Relaxed surfaces of Fe4Al3Ge (P4/mmm)

Miller indices refer to the conventional cell with roughly a = 2.9 Å, c = 11.4 Å. A slab's termination, or an adsorbate's site, needn't be the most stable one. Unless it was free, the lattice is the bulk crystal's, which may come from another functional.

A (110) slab with CO2H added as an adsorbate (30 Al, 1 C, 40 Fe, 10 Ge, 1 H and 2 O atoms, net moment 3.9 μB), relaxed in r2SCAN with the first 48 atoms held:
84
Lattice="8.2235 0 0 0 11.6594 0 0 0 22.3562" pbc="T T F"
Ge 0.868 5.83 5.382
Ge 4.979 5.83 5.382
Al 0.908 0 5.568
Al 5.019 0 5.568
Al 0.899 2.902 5.586
Al 5.011 2.902 5.586
Al 0.899 8.757 5.586
Al 5.011 8.757 5.586
Fe 2.962 1.463 5.782
Fe 7.074 1.463 5.782
Fe 2.938 4.419 5.78
Fe 7.049 4.419 5.78
Fe 2.938 7.24 5.78
Fe 7.049 7.24 5.78
Fe 2.962 10.196 5.782
Fe 7.074 10.196 5.782
Fe 0.454 1.458 7.763
Fe 4.565 1.458 7.763
Fe 0.49 4.43 7.784
Fe 4.602 4.43 7.784
Ge 2.514 5.83 7.844
Ge 6.626 5.83 7.844
Fe 0.49 7.229 7.784
Fe 4.602 7.229 7.784
Fe 0.454 10.202 7.763
Fe 4.565 10.202 7.763
Al 2.495 0 7.917
Al 6.606 0 7.917
Al 2.505 2.892 7.904
Al 6.617 2.892 7.904
Al 2.505 8.767 7.904
Al 6.617 8.767 7.904
Al 0.26 0 9.928
Al 4.371 0 9.928
Fe 2.315 1.469 9.928
Fe 6.427 1.469 9.928
Al 0.26 2.876 9.928
Al 4.371 2.876 9.928
Fe 2.315 4.451 9.928
Fe 6.427 4.451 9.928
Ge 0.26 5.83 9.928
Ge 4.371 5.83 9.928
Fe 2.315 7.208 9.928
Fe 6.427 7.208 9.928
Al 0.26 8.783 9.928
Al 4.371 8.783 9.928
Fe 2.315 10.191 9.928
Fe 6.427 10.191 9.928
Al 2.152 0.019 11.944
Al 6.253 0.002 11.926
Al 6.255 2.907 11.928
Al 2.142 8.739 11.915
Al 6.28 8.754 11.922
Al 2.112 2.876 11.976
Ge 2.141 5.82 11.99
Ge 6.242 5.818 12.002
Fe 0.058 1.445 12.115
Fe 4.183 1.487 12.051
Fe 0.042 4.434 12.061
Fe 4.145 4.408 12.076
Fe 0.047 7.203 12.08
Fe 4.185 7.193 12.058
Fe 4.178 10.183 12.069
Fe 0.14 10.235 12.205
Fe 5.809 1.507 14.024
Fe 1.739 7.211 14.036
Fe 5.833 10.139 14.007
Fe 1.835 10.177 14.016
Fe 1.743 4.407 14.054
Fe 5.823 4.436 14.084
Fe 5.894 7.229 14.09
Al 3.861 11.653 14.121
Fe 1.718 1.453 14.187
Al 7.859 2.945 14.222
Al 3.816 8.674 14.153
Al 7.74 0.015 14.346
Al 3.781 2.912 14.254
Al 7.941 8.778 14.257
Ge 3.807 5.834 14.46
Ge 7.926 5.812 14.478
C 1.556 10.984 15.695
O 0.699 0.334 15.772
H 2.655 9.961 16.799
O 2.046 10.706 16.901

A (110) slab with CO2H added as an adsorbate (30 Al, 1 C, 40 Fe, 10 Ge, 1 H and 2 O atoms, net moment 1.1 μB), relaxed in r2SCAN with the first 48 atoms held:
84
Lattice="8.2235 0 0 0 11.6594 0 0 0 22.3562" pbc="T T F"
Ge 0.868 5.83 5.382
Ge 4.979 5.83 5.382
Al 0.908 0 5.568
Al 5.019 0 5.568
Al 0.899 2.902 5.586
Al 5.011 2.902 5.586
Al 0.899 8.757 5.586
Al 5.011 8.757 5.586
Fe 2.962 1.463 5.782
Fe 7.074 1.463 5.782
Fe 2.938 4.419 5.78
Fe 7.049 4.419 5.78
Fe 2.938 7.24 5.78
Fe 7.049 7.24 5.78
Fe 2.962 10.196 5.782
Fe 7.074 10.196 5.782
Fe 0.454 1.458 7.763
Fe 4.565 1.458 7.763
Fe 0.49 4.43 7.784
Fe 4.602 4.43 7.784
Ge 2.514 5.83 7.844
Ge 6.626 5.83 7.844
Fe 0.49 7.229 7.784
Fe 4.602 7.229 7.784
Fe 0.454 10.202 7.763
Fe 4.565 10.202 7.763
Al 2.495 0 7.917
Al 6.606 0 7.917
Al 2.505 2.892 7.904
Al 6.617 2.892 7.904
Al 2.505 8.767 7.904
Al 6.617 8.767 7.904
Al 0.26 0 9.928
Al 4.371 0 9.928
Fe 2.315 1.469 9.928
Fe 6.427 1.469 9.928
Al 0.26 2.876 9.928
Al 4.371 2.876 9.928
Fe 2.315 4.451 9.928
Fe 6.427 4.451 9.928
Ge 0.26 5.83 9.928
Ge 4.371 5.83 9.928
Fe 2.315 7.208 9.928
Fe 6.427 7.208 9.928
Al 0.26 8.783 9.928
Al 4.371 8.783 9.928
Fe 2.315 10.191 9.928
Fe 6.427 10.191 9.928
Al 6.218 2.9 11.942
Al 2.119 8.757 11.947
Al 6.236 8.753 11.946
Al 6.247 11.645 11.932
Al 2.121 0.005 11.958
Al 2.096 2.916 11.983
Ge 2.102 5.809 12.004
Ge 6.222 5.854 12.006
Fe 0.052 1.464 12.091
Fe 4.159 1.467 12.122
Fe 4.129 4.425 12.061
Fe 8.217 4.441 12.053
Fe 0.042 7.233 12.07
Fe 4.132 7.221 12.07
Fe 0.062 10.192 12.095
Fe 4.169 10.186 12.069
Fe 5.809 1.431 14.034
Fe 5.841 4.435 14.034
Fe 1.7 1.416 14.117
Fe 1.603 4.485 14.075
Fe 1.685 7.237 14.095
Fe 5.777 7.238 14.086
Fe 1.661 10.162 14.084
Fe 5.809 10.155 14.063
Al 3.855 2.933 14.247
Al 7.829 2.917 14.208
Al 3.776 11.579 14.229
Al 7.841 8.723 14.279
Al 3.734 8.752 14.273
Al 7.837 11.645 14.271
Ge 3.737 5.785 14.408
Ge 7.852 5.853 14.483
C 1.794 3.474 15.634
O 2.748 2.542 15.719
O 1.171 3.662 16.804
H 1.563 3.057 17.456

A (110) slab with CO2H added as an adsorbate (30 Al, 1 C, 40 Fe, 10 Ge, 1 H and 2 O atoms, net moment 0.5 μB), relaxed in r2SCAN with the first 48 atoms held:
84
Lattice="8.2235 0 0 0 11.6594 0 0 0 22.3562" pbc="T T F"
Ge 0.868 5.83 5.382
Ge 4.979 5.83 5.382
Al 0.908 0 5.568
Al 5.019 0 5.568
Al 0.899 2.902 5.586
Al 5.011 2.902 5.586
Al 0.899 8.757 5.586
Al 5.011 8.757 5.586
Fe 2.962 1.463 5.782
Fe 7.074 1.463 5.782
Fe 2.938 4.419 5.78
Fe 7.049 4.419 5.78
Fe 2.938 7.24 5.78
Fe 7.049 7.24 5.78
Fe 2.962 10.196 5.782
Fe 7.074 10.196 5.782
Fe 0.454 1.458 7.763
Fe 4.565 1.458 7.763
Fe 0.49 4.43 7.784
Fe 4.602 4.43 7.784
Ge 2.514 5.83 7.844
Ge 6.626 5.83 7.844
Fe 0.49 7.229 7.784
Fe 4.602 7.229 7.784
Fe 0.454 10.202 7.763
Fe 4.565 10.202 7.763
Al 2.495 0 7.917
Al 6.606 0 7.917
Al 2.505 2.892 7.904
Al 6.617 2.892 7.904
Al 2.505 8.767 7.904
Al 6.617 8.767 7.904
Al 0.26 0 9.928
Al 4.371 0 9.928
Fe 2.315 1.469 9.928
Fe 6.427 1.469 9.928
Al 0.26 2.876 9.928
Al 4.371 2.876 9.928
Fe 2.315 4.451 9.928
Fe 6.427 4.451 9.928
Ge 0.26 5.83 9.928
Ge 4.371 5.83 9.928
Fe 2.315 7.208 9.928
Fe 6.427 7.208 9.928
Al 0.26 8.783 9.928
Al 4.371 8.783 9.928
Fe 2.315 10.191 9.928
Fe 6.427 10.191 9.928
Al 2.131 8.754 11.942
Al 6.237 8.771 11.944
Al 6.264 11.652 11.913
Al 2.099 0.017 11.993
Fe 4.157 1.449 12.043
Al 2.079 2.874 12.039
Al 6.226 2.913 11.958
Fe 4.113 4.424 12.032
Ge 6.232 5.837 11.991
Ge 2.119 5.858 11.998
Fe 0.047 1.485 12.149
Fe 0.015 4.422 12.101
Fe 0.037 7.23 12.071
Fe 4.156 7.234 12.077
Fe 0.072 10.18 12.084
Fe 4.165 10.209 12.067
Fe 5.832 1.461 13.989
Fe 1.74 4.449 14.006
Fe 5.815 4.47 14.024
Fe 1.706 7.256 14.079
Fe 5.817 7.257 14.069
Fe 1.683 10.173 14.064
Fe 5.795 10.165 14.075
Al 3.81 2.916 14.185
Al 7.836 11.632 14.193
Al 3.792 11.656 14.189
Fe 1.692 1.454 14.35
Al 7.857 8.746 14.27
Al 3.743 8.753 14.259
Ge 7.89 5.846 14.439
Al 7.788 2.978 14.533
Ge 3.778 5.849 14.453
O 1.593 1.569 16.336
O 8.087 2.989 16.399
C 0.765 2.285 16.943
H 0.815 2.307 18.038

A (110) slab with CO2H added as an adsorbate (30 Al, 1 C, 40 Fe, 10 Ge, 1 H and 2 O atoms, net moment 0.1 μB), relaxed in r2SCAN with the first 48 atoms held:
84
Lattice="8.2235 0 0 0 11.6594 0 0 0 22.3562" pbc="T T F"
Ge 0.868 5.83 5.382
Ge 4.979 5.83 5.382
Al 0.908 0 5.568
Al 5.019 0 5.568
Al 0.899 2.902 5.586
Al 5.011 2.902 5.586
Al 0.899 8.757 5.586
Al 5.011 8.757 5.586
Fe 2.962 1.463 5.782
Fe 7.074 1.463 5.782
Fe 2.938 4.419 5.78
Fe 7.049 4.419 5.78
Fe 2.938 7.24 5.78
Fe 7.049 7.24 5.78
Fe 2.962 10.196 5.782
Fe 7.074 10.196 5.782
Fe 0.454 1.458 7.763
Fe 4.565 1.458 7.763
Fe 0.49 4.43 7.784
Fe 4.602 4.43 7.784
Ge 2.514 5.83 7.844
Ge 6.626 5.83 7.844
Fe 0.49 7.229 7.784
Fe 4.602 7.229 7.784
Fe 0.454 10.202 7.763
Fe 4.565 10.202 7.763
Al 2.495 0 7.917
Al 6.606 0 7.917
Al 2.505 2.892 7.904
Al 6.617 2.892 7.904
Al 2.505 8.767 7.904
Al 6.617 8.767 7.904
Al 0.26 0 9.928
Al 4.371 0 9.928
Fe 2.315 1.469 9.928
Fe 6.427 1.469 9.928
Al 0.26 2.876 9.928
Al 4.371 2.876 9.928
Fe 2.315 4.451 9.928
Fe 6.427 4.451 9.928
Ge 0.26 5.83 9.928
Ge 4.371 5.83 9.928
Fe 2.315 7.208 9.928
Fe 6.427 7.208 9.928
Al 0.26 8.783 9.928
Al 4.371 8.783 9.928
Fe 2.315 10.191 9.928
Fe 6.427 10.191 9.928
Al 6.25 2.899 11.943
Al 2.14 8.758 11.937
Al 6.239 8.763 11.942
Al 6.242 11.636 11.914
Al 2.076 2.875 12.03
Ge 6.26 5.841 11.983
Ge 2.127 5.865 11.991
Al 2.111 11.658 11.963
Fe 0.039 1.447 12.126
Fe 4.143 1.471 12.083
Fe 0.053 4.428 12.14
Fe 4.13 4.397 12.085
Fe 0.048 7.244 12.067
Fe 4.166 7.224 12.055
Fe 0.069 10.176 12.064
Fe 4.171 10.211 12.078
Fe 5.852 1.409 13.949
Fe 5.911 4.482 14.008
Fe 5.899 7.293 14.039
Fe 1.708 10.172 14.031
Fe 1.799 4.579 14.056
Fe 1.723 7.293 14.079
Fe 5.777 10.156 14.074
Fe 1.656 1.228 14.208
Al 3.767 8.745 14.246
Al 7.79 11.546 14.214
Al 3.797 0.005 14.256
Al 3.973 2.919 14.257
Al 7.816 2.863 14.344
Al 7.884 8.77 14.267
Ge 3.875 5.983 14.375
Ge 7.922 5.88 14.479
O 2.728 3.382 15.534
O 0.693 2.329 15.743
C 2.025 2.251 15.889
H 2.348 1.805 16.826

A (110) slab with CO2H added as an adsorbate (30 Al, 1 C, 40 Fe, 10 Ge, 1 H and 2 O atoms, net moment 0.4 μB), relaxed in r2SCAN with the first 48 atoms held:
84
Lattice="8.2235 0 0 0 11.6594 0 0 0 22.3562" pbc="T T F"
Ge 0.868 5.83 5.382
Ge 4.979 5.83 5.382
Al 0.908 0 5.568
Al 5.019 0 5.568
Al 0.899 2.902 5.586
Al 5.011 2.902 5.586
Al 0.899 8.757 5.586
Al 5.011 8.757 5.586
Fe 2.962 1.463 5.782
Fe 7.074 1.463 5.782
Fe 2.938 4.419 5.78
Fe 7.049 4.419 5.78
Fe 2.938 7.24 5.78
Fe 7.049 7.24 5.78
Fe 2.962 10.196 5.782
Fe 7.074 10.196 5.782
Fe 0.454 1.458 7.763
Fe 4.565 1.458 7.763
Fe 0.49 4.43 7.784
Fe 4.602 4.43 7.784
Ge 2.514 5.83 7.844
Ge 6.626 5.83 7.844
Fe 0.49 7.229 7.784
Fe 4.602 7.229 7.784
Fe 0.454 10.202 7.763
Fe 4.565 10.202 7.763
Al 2.495 0 7.917
Al 6.606 0 7.917
Al 2.505 2.892 7.904
Al 6.617 2.892 7.904
Al 2.505 8.767 7.904
Al 6.617 8.767 7.904
Al 0.26 0 9.928
Al 4.371 0 9.928
Fe 2.315 1.469 9.928
Fe 6.427 1.469 9.928
Al 0.26 2.876 9.928
Al 4.371 2.876 9.928
Fe 2.315 4.451 9.928
Fe 6.427 4.451 9.928
Ge 0.26 5.83 9.928
Ge 4.371 5.83 9.928
Fe 2.315 7.208 9.928
Fe 6.427 7.208 9.928
Al 0.26 8.783 9.928
Al 4.371 8.783 9.928
Fe 2.315 10.191 9.928
Fe 6.427 10.191 9.928
Al 2.155 2.91 11.928
Al 6.256 2.911 11.927
Al 6.241 8.747 11.919
Al 6.261 11.644 11.925
Al 2.096 0.01 12.019
Fe 4.184 4.468 12.03
Ge 2.14 5.827 11.989
Ge 6.246 5.825 11.985
Fe 0.039 7.208 12.049
Fe 4.15 7.246 12.049
Al 2.099 8.755 11.996
Fe 4.172 1.427 12.095
Fe 0.081 1.464 12.143
Fe 0.059 4.432 12.08
Fe 0.056 10.194 12.112
Fe 4.141 10.211 12.089
Fe 5.882 1.495 13.983
Fe 1.748 7.199 14.049
Fe 5.843 10.13 13.984
Al 3.894 3 14.125
Fe 1.775 4.423 14.051
Fe 5.922 4.439 14.067
Fe 5.838 7.169 14.057
Fe 1.791 1.605 14.153
Al 7.833 8.639 14.201
Al 3.829 8.686 14.23
Fe 1.704 10.024 14.211
Al 3.949 0.008 14.261
Al 7.908 2.913 14.27
Al 7.799 11.619 14.302
Ge 3.823 5.801 14.446
Ge 7.949 5.811 14.48
O 2.827 0.56 15.636
O 0.777 11.175 15.676
C 1.507 0.651 15.888
H 1.261 1.184 16.805

A (110) slab (30 Al, 40 Fe and 10 Ge atoms), relaxed in r2SCAN with the first 48 atoms held:
80
Lattice="8.2235 0 0 0 11.6594 0 0 0 22.3562" pbc="T T F"
Ge 0.868 5.83 5.382
Ge 4.979 5.83 5.382
Al 0.908 0 5.568
Al 5.019 0 5.568
Al 0.899 2.902 5.586
Al 5.011 2.902 5.586
Al 0.899 8.757 5.586
Al 5.011 8.757 5.586
Fe 2.962 1.463 5.782
Fe 7.074 1.463 5.782
Fe 2.938 4.419 5.78
Fe 7.049 4.419 5.78
Fe 2.938 7.24 5.78
Fe 7.049 7.24 5.78
Fe 2.962 10.196 5.782
Fe 7.074 10.196 5.782
Fe 0.454 1.458 7.763
Fe 4.565 1.458 7.763
Fe 0.49 4.43 7.784
Fe 4.602 4.43 7.784
Ge 2.514 5.83 7.844
Ge 6.626 5.83 7.844
Fe 0.49 7.229 7.784
Fe 4.602 7.229 7.784
Fe 0.454 10.202 7.763
Fe 4.565 10.202 7.763
Al 2.495 0 7.917
Al 6.606 0 7.917
Al 2.505 2.892 7.904
Al 6.617 2.892 7.904
Al 2.505 8.767 7.904
Al 6.617 8.767 7.904
Al 0.26 0 9.928
Al 4.371 0 9.928
Fe 2.315 1.469 9.928
Fe 6.427 1.469 9.928
Al 0.26 2.876 9.928
Al 4.371 2.876 9.928
Fe 2.315 4.451 9.928
Fe 6.427 4.451 9.928
Ge 0.26 5.83 9.928
Ge 4.371 5.83 9.928
Fe 2.315 7.208 9.928
Fe 6.427 7.208 9.928
Al 0.26 8.783 9.928
Al 4.371 8.783 9.928
Fe 2.315 10.191 9.928
Fe 6.427 10.191 9.928
Al 2.146 0 11.936
Al 6.255 0 11.939
Al 2.137 2.894 11.947
Al 6.243 2.895 11.951
Ge 2.125 5.831 12.015
Ge 6.237 5.828 12.016
Al 2.131 8.764 11.951
Al 6.244 8.763 11.952
Fe 0.073 1.459 12.093
Fe 4.188 1.458 12.097
Fe 0.039 4.427 12.074
Fe 4.148 4.433 12.08
Fe 0.036 7.228 12.078
Fe 4.149 7.231 12.073
Fe 0.073 10.201 12.095
Fe 4.184 10.2 12.095
Fe 1.676 1.464 14.07
Fe 5.784 1.465 14.081
Fe 1.697 4.42 14.077
Fe 5.814 4.418 14.079
Fe 1.701 7.241 14.08
Fe 5.808 7.239 14.077
Fe 1.673 10.193 14.075
Fe 5.788 10.196 14.072
Al 7.842 0 14.286
Al 3.738 2.908 14.27
Al 7.851 2.901 14.269
Al 3.738 8.758 14.272
Al 7.85 8.753 14.27
Al 3.729 11.658 14.288
Ge 3.769 5.828 14.482
Ge 7.881 5.831 14.483

A (110) slab (36 Al, 48 Fe and 12 Ge atoms), relaxed in r2SCAN:
96
Lattice="8.2235 0 0 0 11.6594 0 0 0 24.4102" pbc="T T F"
Ge 3.842 5.83 6.669
Ge 7.954 5.83 6.669
Al 3.85 0 6.924
Al 7.962 0 6.924
Al 3.847 2.883 6.907
Al 7.959 2.883 6.907
Al 3.847 8.776 6.907
Al 7.959 8.776 6.907
Fe 1.75 4.418 7.081
Fe 5.862 4.418 7.081
Fe 1.75 7.241 7.081
Fe 5.862 7.241 7.081
Fe 1.767 1.461 7.184
Fe 5.879 1.461 7.184
Fe 1.767 10.199 7.184
Fe 5.879 10.199 7.184
Fe 0.243 4.431 8.978
Fe 4.355 4.431 8.978
Fe 0.243 7.228 8.978
Fe 4.355 7.228 8.978
Fe 0.21 1.466 9.058
Fe 4.321 1.466 9.058
Ge 2.3 5.83 9.084
Ge 6.412 5.83 9.084
Fe 0.21 10.194 9.058
Fe 4.321 10.194 9.058
Al 2.238 0 9.21
Al 6.35 0 9.21
Al 2.258 2.902 9.185
Al 6.37 2.902 9.185
Al 2.258 8.757 9.185
Al 6.37 8.757 9.185
Al 0.191 0 11.134
Al 4.303 0 11.134
Al 0.242 2.982 11.147
Al 4.354 2.982 11.147
Fe 2.351 4.465 11.145
Fe 6.463 4.465 11.145
Fe 2.351 7.195 11.145
Fe 6.463 7.195 11.145
Al 0.242 8.677 11.147
Al 4.354 8.677 11.147
Ge 0.296 5.83 11.179
Ge 4.407 5.83 11.179
Fe 2.239 1.486 11.28
Fe 6.35 1.486 11.28
Fe 2.239 10.173 11.28
Fe 6.35 10.173 11.28
Fe 0.423 1.486 13.13
Fe 4.535 1.486 13.13
Fe 0.423 10.173 13.13
Fe 4.535 10.173 13.13
Ge 2.366 5.83 13.231
Ge 6.478 5.83 13.231
Al 2.471 0 13.276
Al 6.582 0 13.276
Al 2.42 2.982 13.264
Al 6.531 2.982 13.264
Fe 0.31 4.465 13.265
Fe 4.422 4.465 13.265
Fe 0.31 7.195 13.265
Fe 4.422 7.195 13.265
Al 2.42 8.677 13.264
Al 6.531 8.677 13.264
Al 0.423 0 15.2
Al 4.535 0 15.2
Al 0.403 2.902 15.225
Al 4.515 2.902 15.225
Al 0.403 8.757 15.225
Al 4.515 8.757 15.225
Ge 0.361 5.83 15.326
Ge 4.473 5.83 15.326
Fe 2.452 1.466 15.352
Fe 6.564 1.466 15.352
Fe 2.418 4.431 15.432
Fe 6.53 4.431 15.432
Fe 2.418 7.228 15.432
Fe 6.53 7.228 15.432
Fe 2.452 10.194 15.352
Fe 6.564 10.194 15.352
Fe 0.894 1.461 17.226
Fe 5.006 1.461 17.226
Fe 0.894 10.199 17.226
Fe 5.006 10.199 17.226
Fe 0.911 4.418 17.329
Fe 5.023 4.418 17.329
Fe 0.911 7.241 17.329
Fe 5.023 7.241 17.329
Al 2.923 0 17.486
Al 7.035 0 17.486
Al 2.926 2.883 17.503
Al 7.038 2.883 17.503
Al 2.926 8.776 17.503
Al 7.038 8.776 17.503
Ge 2.931 5.83 17.742
Ge 7.043 5.83 17.742

A (104) slab (18 Al, 24 Fe and 6 Ge atoms), relaxed in r2SCAN:
48
Lattice="2.8456 0 0 0 16.6399 0 0 0 24.6618" pbc="T T F"
Ge 1.423 13.694 6.74
Al 1.423 5.413 6.945
Al 1.423 1.244 6.965
Al 1.423 9.607 6.978
Fe 0 11.709 7.089
Fe 0 3.321 7.226
Fe 0 7.501 7.229
Fe 0 15.751 7.175
Fe 0 5.349 9.143
Fe 0 13.765 9.094
Fe 0 1.161 9.205
Fe 0 9.536 9.154
Al 1.423 11.636 9.2
Ge 1.423 15.814 9.248
Al 1.423 3.256 9.305
Al 1.423 7.445 9.323
Ge 1.423 1.252 11.31
Fe 0 3.254 11.346
Al 1.423 5.36 11.284
Fe 0 7.439 11.325
Al 1.423 9.533 11.284
Fe 0 11.64 11.274
Al 1.423 13.743 11.307
Fe 0 15.873 11.26
Fe 0 1.283 13.312
Ge 1.423 3.286 13.348
Fe 0 13.739 13.333
Fe 0 5.304 13.398
Al 1.423 7.434 13.352
Fe 0 9.537 13.384
Al 1.423 11.644 13.374
Al 1.423 15.818 13.375
Al 1.423 13.732 15.335
Al 1.423 1.281 15.354
Ge 1.423 5.364 15.41
Fe 0 3.376 15.453
Al 1.423 9.541 15.459
Fe 0 11.641 15.504
Fe 0 15.828 15.515
Fe 0 7.412 15.564
Fe 0 1.215 17.433
Fe 0 13.676 17.429
Fe 0 5.426 17.483
Fe 0 9.469 17.57
Al 1.423 3.293 17.694
Al 1.423 11.57 17.68
Al 1.423 15.763 17.714
Ge 1.423 7.484 17.918

A (103) slab (30 Al, 40 Fe and 10 Ge atoms), relaxed in r2SCAN with the first 32 atoms held:
80
Lattice="5.936 0 0 0 14.4506 0 0 0 25.3501" pbc="T T F"
Ge 1.484 3.863 10.514
Ge 4.452 3.863 10.514
Fe 0 1.917 10.852
Fe 2.968 1.917 10.852
Al 1.484 14.321 11.118
Al 4.452 14.321 11.118
Fe 0 12.288 11.392
Fe 2.968 12.288 11.392
Al 1.484 10.248 11.662
Al 4.452 10.248 11.662
Fe 0 8.208 11.932
Fe 2.968 8.208 11.932
Al 1.484 6.174 12.206
Al 4.452 6.174 12.206
Fe 0 4.129 12.472
Fe 2.968 4.129 12.472
Ge 1.484 2.182 12.81
Ge 4.452 2.182 12.81
Fe 0 0.236 13.148
Fe 2.968 0.236 13.148
Al 1.484 12.64 13.414
Al 4.452 12.64 13.414
Fe 0 10.607 13.688
Fe 2.968 10.607 13.688
Al 1.484 8.567 13.958
Al 4.452 8.567 13.958
Fe 0 6.527 14.228
Fe 2.968 6.527 14.228
Al 1.484 4.493 14.502
Al 4.452 4.493 14.502
Fe 0 2.448 14.768
Fe 2.968 2.448 14.768
Al 1.484 13.257 7.211
Al 4.452 13.257 7.211
Al 1.484 9.21 7.526
Al 4.452 9.21 7.526
Fe 0 11.246 7.497
Fe 2.968 11.246 7.497
Ge 1.484 5.229 7.856
Ge 4.452 5.229 7.856
Fe 0 7.146 8.007
Fe 2.968 7.146 8.007
Fe 0 3.365 8.588
Fe 2.968 3.365 8.588
Al 1.484 1.335 8.705
Al 4.452 1.335 8.705
Fe 0 13.857 9.14
Fe 2.968 13.857 9.14
Al 1.484 11.853 9.455
Al 4.452 11.853 9.455
Fe 0 9.85 9.566
Fe 2.968 9.85 9.566
Fe 0 5.817 10.045
Fe 2.968 5.817 10.045
Al 1.484 7.852 9.98
Al 4.452 7.852 9.98
Ge 1.484 0.448 15.072
Ge 4.452 0.448 15.072
Al 1.484 10.989 15.649
Al 4.452 10.989 15.649
Fe 0 12.995 15.562
Fe 2.968 12.995 15.562
Fe 0 9.013 16.059
Fe 2.968 9.013 16.059
Al 1.484 7.004 16.187
Al 4.452 7.004 16.187
Fe 0 5.087 16.444
Fe 2.968 5.087 16.444
Al 1.484 3.134 16.909
Al 4.452 3.134 16.909
Fe 0 1.081 16.96
Fe 2.968 1.081 16.96
Fe 0 11.744 17.628
Fe 2.968 11.744 17.628
Ge 1.484 13.664 17.74
Ge 4.452 13.664 17.74
Fe 0 7.647 18.078
Fe 2.968 7.647 18.078
Al 1.484 9.706 18.116
Al 4.452 9.706 18.116
